Relaxed surfaces of O4Cs8Rb9 (P-3)

Miller indices refer to the conventional cell with roughly a = 8.3 Å, c = 20.4 Å. A slab's termination, or an adsorbate's site, needn't be the most stable one. Unless it was free, the lattice is the bulk crystal's, which may come from another functional.

A (0001) slab (8 Cs, 4 O and 9 Rb atoms), relaxed in r2SCAN+rVV10 with the first 3 atoms held:
21
Lattice="8.3943 0 0 -4.1971 7.2696 0 0 0 32.0543" pbc="T T F"
Rb 1.397 2.427 16.422
Rb -2.794 4.846 16.422
Rb 1.397 7.266 16.422
Rb 2.798 0.001 8.033
Rb -1.399 2.423 8.033
Rb 2.799 4.846 8.033
Rb 0 0 12.227
Rb 4.197 2.423 12.227
Rb 0 4.846 12.222
Cs 2.103 1.203 20.93
Cs 6.301 1.22 20.93
Cs 0 4.846 20.925
Cs 4.188 4.847 20.93
O 4.196 0.001 22.446
O 2.1 3.636 22.446
O 6.295 3.633 22.446
O 0 0 22.454
Cs 0.005 2.426 23.934
Cs 4.197 2.423 23.933
Cs -2.099 6.052 23.934
Cs 2.094 6.061 23.934

A (0001) slab (8 Cs, 4 O and 9 Rb atoms), relaxed in r2SCAN+rVV10 with the first 12 atoms held:
21
Lattice="8.3943 0 0 -4.1971 7.2696 0 0 0 32.3658" pbc="T T F"
Cs 2.107 1.199 16.737
Cs 6.302 1.225 16.737
Cs 0 4.846 16.733
Cs 4.182 4.846 16.737
O 0 0 18.243
O 4.197 0 18.243
O -2.099 3.635 18.243
O 2.099 3.635 18.243
Cs 0.015 2.424 19.748
Cs -2.105 6.045 19.748
Cs 2.09 6.07 19.748
Cs 4.197 2.423 19.752
Rb 0 0 8.192
Rb 4.197 2.423 8.189
Rb 0 4.846 8.187
Rb 1.397 2.427 12.278
Rb -2.794 4.846 12.278
Rb 1.397 7.266 12.278
Rb 2.801 0.003 24.168
Rb 6.991 2.424 24.168
Rb 2.8 4.842 24.168

A (01-13) slab (24 Cs, 12 O and 27 Rb atoms), relaxed in r2SCAN+rVV10 with the first 31 atoms held:
63
Lattice="8.3943 0 0 -4.1971 29.6572 0 0 0 32.2811" pbc="T T F"
Rb 4.197 8.589 12.859
Rb 1.397 14.948 13.116
Cs -2.107 26.213 13.383
Cs 2.092 26.232 13.4
O 0 24.311 13.677
O 4.197 24.311 13.677
Cs -2.092 22.391 13.954
Cs 2.107 22.409 13.972
Rb 2.8 4.018 14.238
Rb 0 10.376 14.496
Rb 5.6 16.727 14.756
Rb 6.997 5.805 15.885
Cs 0 28.898 15.851
Cs 4.212 28.895 15.854
Rb 4.197 12.156 16.141
O -2.099 26.984 16.141
O 2.099 26.984 16.141
Rb 1.397 18.506 16.396
Cs -0.015 25.074 16.427
Cs 4.197 25.07 16.43
Rb 2.794 7.585 17.525
Rb 0 13.935 17.785
Rb -2.8 20.293 18.043
Cs 2.092 1.921 18.327
Cs 6.288 1.902 18.31
O 0 0 18.604
O 4.197 0 18.604
Cs 2.105 27.736 18.881
Cs -2.09 27.755 18.898
Rb 6.997 9.364 19.165
Rb 4.197 15.722 19.422
Rb 5.309 9.249 8.045
Cs -2.08 20.892 8.536
Cs 2.11 20.896 8.54
Cs 2.138 17.258 8.659
Cs -2.065 17.249 8.771
O 0.03 18.959 9.033
O 4.222 18.974 9.021
Rb 3.977 4.701 9.414
Rb 1.21 11.301 9.599
Rb 2.819 0.155 10.816
Cs 0.014 23.615 10.931
Cs 4.201 23.619 10.929
Rb -0.065 6.714 11.036
O -2.088 21.738 11.234
O 2.11 21.735 11.236
Rb 5.486 13.078 11.302
Cs 0.016 19.801 11.647
Cs 4.199 19.805 11.639
Rb 7.049 2.089 12.321
Rb 1.42 22.273 19.869
O 2.107 2.622 20.986
O 6.305 2.62 20.985
Rb 2.881 11.143 21.058
Rb 0.06 17.692 21.213
Cs 0.012 4.334 21.326
Cs 4.215 4.33 21.327
Cs -0.005 0.686 21.376
Cs 4.203 0.683 21.376
Rb -2.715 24.098 21.504
Rb -1.245 13.127 22.622
Rb 4.382 19.614 22.878
Rb 3.022 15.1 24.207

A (01-12) slab (16 Cs, 8 O and 18 Rb atoms), relaxed in r2SCAN+rVV10 with the first 18 atoms held:
42
Lattice="8.3943 0 0 0 24.8055 0 0 0 27.0977" pbc="T T F"
Cs 0 20.742 11.487
Cs 4.182 20.746 11.485
O 2.099 22.675 11.584
O 6.296 22.675 11.584
Cs 0.015 24.604 11.683
Cs 4.197 24.608 11.681
Rb 1.397 15.74 12.12
Rb 0 10.985 12.563
Rb 6.997 6.23 13.018
Rb 5.6 17.158 14.08
Cs 2.107 22.883 14.44
Cs 6.302 22.868 14.419
O 0 0 14.529
O 4.197 0 14.529
Rb 4.197 12.403 14.529
Cs 2.092 1.938 14.639
Cs 6.288 1.923 14.618
Rb 2.794 7.648 14.978
Rb 1.225 12.76 8.021
Cs 2.114 19.01 8.009
Cs 6.311 18.976 8.092
Rb 8.237 7.951 8.461
O 0.006 20.59 8.727
O 4.209 20.604 8.73
Cs 2.098 22.581 8.737
Cs 6.295 22.568 8.735
Rb 6.921 3.217 8.871
Rb 5.493 14.258 9.962
Rb 4.137 9.488 10.406
Rb 2.798 4.669 10.814
Rb 1.367 18.613 16.339
Rb 0.064 13.827 16.688
Rb 7.072 9.055 17.146
Cs 4.191 0.108 17.375
Cs 8.393 0.094 17.373
O 2.11 2.073 17.387
O 6.299 2.081 17.387
Cs 0.01 3.672 18.079
Cs 4.214 3.684 18.077
Rb 5.616 20.175 18.202
Rb 4.4 15.404 18.645
Rb 2.961 10.611 19.068

A (10-13) slab (24 Cs, 12 O and 27 Rb atoms), relaxed in r2SCAN+rVV10 with the first 34 atoms held:
63
Lattice="8.3943 0 0 4.1971 29.6572 0 0 0 32.5642" pbc="T T F"
O 4.197 13.62 12.584
O 8.394 13.62 12.584
Cs 4.197 10.815 13.116
Cs 8.38 10.817 13.12
Rb 1.397 4.25 13.15
Rb 8.394 27.56 13.408
Rb 11.194 21.201 13.666
Cs 2.092 13.739 14.521
Cs 6.288 13.758 14.504
Rb 5.6 2.471 14.79
O 2.099 10.947 15.048
O 6.296 10.947 15.048
Rb 4.197 25.775 15.048
Rb 6.991 19.422 15.305
Cs 6.304 8.136 15.591
Cs 2.105 8.154 15.574
Rb 1.397 0.692 16.43
Rb 8.394 23.991 16.687
Rb 2.8 17.643 16.945
Cs 4.212 11.077 16.975
Cs 8.394 11.079 16.979
O 4.197 8.274 17.511
O 8.394 8.274 17.511
Cs 4.182 5.471 18.047
Cs 8.394 5.469 18.043
Rb 9.791 28.562 18.077
Rb 4.197 22.214 18.335
Rb 6.997 15.856 18.592
Cs 2.09 8.412 19.431
Cs 6.289 8.393 19.448
Rb 5.6 26.782 19.716
O 2.099 5.601 19.974
O 6.296 5.601 19.974
Rb 8.394 20.429 19.974
Rb 5.155 5.677 6.879
Rb 0.664 2.766 7.837
Rb 7.291 27.318 8.515
Cs 4.204 17.106 8.772
Cs 8.402 17.115 8.778
Rb 1.224 7.437 9.263
Rb 4.707 1.988 10.132
Rb 11.363 25.023 10.118
O 6.303 16.325 10.307
O 10.501 16.324 10.311
Cs 2.105 13.546 10.629
Cs 6.299 13.547 10.621
Rb 5.552 6.506 11.66
Rb 7.082 23.05 11.703
Rb 4.349 29.432 11.736
Cs 4.207 16.402 12.298
Cs 8.41 16.395 12.298
Cs 2.11 2.819 20.327
Cs 6.308 2.839 20.31
Rb 3.047 14.167 20.688
Rb 9.803 24.773 21.519
Cs 4.2 5.702 21.929
Cs 8.401 5.703 21.928
Rb 3.979 18.9 21.936
O 4.199 2.945 22.314
O 8.405 2.947 22.322
Rb 7.922 16.383 23.198
Cs 6.3 2.158 23.838
Cs 2.105 2.208 23.872
